Relaxed surfaces of NiHf2Te2 (P-3m1)

Miller indices refer to the conventional cell with roughly a = 3.8 Å, c = 9.6 Å. A slab's termination, or an adsorbate's site, needn't be the most stable one. Unless it was free, the lattice is the bulk crystal's, which may come from another functional.

A (0001) slab (4 Hf, 2 Ni and 4 Te atoms), relaxed in r2SCAN+rVV10:
10
Lattice="3.851 0 0 -1.9255 3.335 0 0 0 31.0501" pbc="T T F"
Te 0 2.223 7.497
Hf 1.925 1.112 9.304
Ni 0 0 10.69
Hf 0 2.223 12.07
Te 1.925 1.112 13.879
Te 0 2.223 17.171
Hf 1.925 1.112 18.98
Ni 0 0 20.36
Hf 0 2.223 21.746
Te 1.925 1.112 23.553
